Relaxed point defects in Nd6U12Pt23 (P-3)

Each is one defect in a periodic cell, named by the atoms that it adds and removes. Nearby atoms may have rearranged, and its site needn't be the most stable one. Unless it was free, the lattice is the bulk crystal's, which may come from another functional.

One interstitial H atom (HNd6Pt23U12, net moment 31.5 μB), relaxed in r2SCAN with the lattice free:
42
Lattice="0 0 5.8138 6.6669 11.5474 5.8138 -13.3339 0 5.8137" pbc="T T T"
Pt -5.576 0.686 3.55
Pt -1.155 3.244 4.166
Nd -2.409 0.433 4.461
U -1.697 5.757 5.31
U 2.527 7.195 5.31
Pt 1.085 4.618 5.531
Pt -8.789 1.367 6.084
Pt -3.459 3.247 6.084
U -5.837 1.407 6.304
Pt 0 7.695 6.847
Nd -0.826 2.301 7.154
Nd 5.085 9.676 7.154
Pt -3.39 0.62 7.449
Pt -11.099 2.621 7.449
Pt -6.667 3.846 7.694
Pt -2.191 5.171 8.064
Pt 3.282 7.06 8.064
U 0.803 5.223 8.34
U -2.542 8.236 8.34
U 1.739 9.626 8.34
U -8.406 1.915 9.088
U -4.125 3.305 9.088
U -7.469 6.317 9.088
Pt -9.948 4.481 9.364
Pt -4.476 6.37 9.364
Pt 0 7.695 9.734
Pt 4.433 8.92 9.98
Pt -3.277 10.921 9.98
Nd -11.751 1.865 10.275
Nd -5.84 9.24 10.275
Pt -6.667 3.846 10.582
U -0.83 10.133 11.124
Pt -3.208 8.294 11.345
Pt 2.123 10.174 11.345
Pt -7.752 6.923 11.898
U -9.194 4.346 12.118
U -4.97 5.784 12.118
Nd -4.258 11.108 12.967
Pt -5.511 8.297 13.263
Pt -1.09 10.855 13.878
Pt -6.667 11.544 14.528
H -6.667 11.544 17.435
